Relaxed point defects in SiTi2Os3 (Cmmm)

Each is one defect in a periodic cell, named by the atoms that it adds and removes. Nearby atoms may have rearranged, and its site needn't be the most stable one. Unless it was free, the lattice is the bulk crystal's, which may come from another functional.

One interstitial H atom (HOs21Si7Ti14), relaxed in r2SCAN with the lattice free:
43
Lattice="-8.5613 0.021 3.0525 -2.1251 -6.4141 6.1042 -2.1561 6.425 6.1045" pbc="T T T"
Os -2.144 -0.009 1.514
Ti -2.148 -2.118 3.05
Si -4.295 -0.025 3.031
Ti -2.136 2.097 3.042
Os -2.143 -4.324 4.576
Os -4.294 -2.093 4.571
Os -6.44 0.003 4.579
Os -2.123 -0.015 4.57
Os -4.22 1.978 4.574
H -5.374 3.214 4.577
Os -2.173 4.307 4.58
Ti -4.285 -4.305 6.101
Ti -6.434 -2.108 6.103
Ti -2.172 -2.104 6.092
Si -8.57 0.007 6.097
Si -4.297 -0.022 6.123
Ti -6.456 2.113 6.114
Ti -4.29 4.315 6.117
Si -2.171 6.416 6.103
Os -6.421 -4.327 7.637
Os -8.569 -2.083 7.635
Os -4.305 -2.098 7.632
Os -6.437 0.007 7.629
Os -8.568 2.113 7.626
Os -4.305 2.098 7.622
Os -6.452 4.342 7.621
Ti -8.583 -4.3 9.141
Ti -6.417 -2.099 9.144
Si -8.577 0.036 9.135
Si -4.303 0.007 9.16
Ti -10.702 2.119 9.165
Ti -6.439 2.123 9.155
Ti -8.589 4.32 9.156
Os -10.7 -4.292 10.677
Os -8.654 -1.963 10.684
Os -10.75 0.03 10.688
Os -6.433 0.011 10.678
Os -8.58 2.107 10.686
Os -10.731 4.339 10.681
Ti -10.738 -2.082 12.216
Si -8.578 0.04 12.227
Ti -10.725 2.132 12.208
Os -10.729 0.023 13.743
